Relaxed crystal structures

AgMo2O2(PO4)(P2O7) (P21/c), relaxed in r2SCAN+U:
{"group": "P2_1/c", "cell": {"a": 6.398, "b": 22.348, "c": 8.688, "beta": 126.24}, "sites": [["Ag", "4e", 0.0406, 0.1303, 0.2008], ["Mo", "4e", 0.255, 0.7091, 0.0376], ["Mo", "4e", 0.4464, 0.0635, 0.7201], ["P", "4e", 0.0209, 0.0993, 0.799], ["P", "4e", 0.3557, 0.2041, 0.5863], ["P", "4e", 0.4674, 0.5831, 0.3462], ["O", "4e", 0.0608, 0.21, 0.4599], ["O", "4e", 0.0596, 0.6602, 0.7935], ["O", "4e", 0.1341, 0.0581, 0.7264], ["O", "4e", 0.1861, 0.5666, 0.7002], ["O", "4e", 0.1925, 0.7224, 0.4424], ["O", "4e", 0.2464, 0.1132, 0.0192], ["O", "4e", 0.2799, 0.06, 0.4826], ["O", "4e", 0.3159, 0.6243, 0.1774], ["O", "4e", 0.3635, 0.5783, 0.4642], ["O", "4e", 0.4204, 0.1894, 0.4438], ["O", "4e", 0.445, 0.1534, 0.7317], ["O", "4e", 0.484, 0.0231, 0.2092], ["O", "4e", 0.4932, 0.2381, 0.1903]]}

AgMoO(PO4) (C2/c), relaxed in r2SCAN+U:
{"group": "C2/c", "cell": {"a": 6.826, "b": 8.724, "c": 7.349, "beta": 115.85}, "sites": [["Ag", "4e", 0, 0.1732, 0.25], ["Mo", "4b", 0, 0.5, 0], ["P", "4e", 0, 0.8193, 0.25], ["O", "4e", 0, 0.4364, 0.25], ["O", "8f", 0.179, 0.0746, 0.8986], ["O", "8f", 0.4056, 0.2194, 0.3663]]}

Mo2O5 (C2/c), relaxed in PBE0:
{"group": "C2/c", "cell": {"a": 14.034, "b": 5.703, "c": 11.261, "beta": 111.01}, "sites": [["Mo", "4a", 0, 0, 0], ["Mo", "4d", 0.25, 0.75, 0], ["Mo", "8f", 0.128, 0.521, 0.1984], ["O", "8f", 0.1337, 0.9071, 0.9832], ["O", "8f", 0.0446, 0.7581, 0.1473], ["O", "8f", 0.2336, 0.5698, 0.1507], ["O", "8f", 0.0664, 0.2682, 0.1215], ["O", "8f", 0.1671, 0.487, 0.365]]}
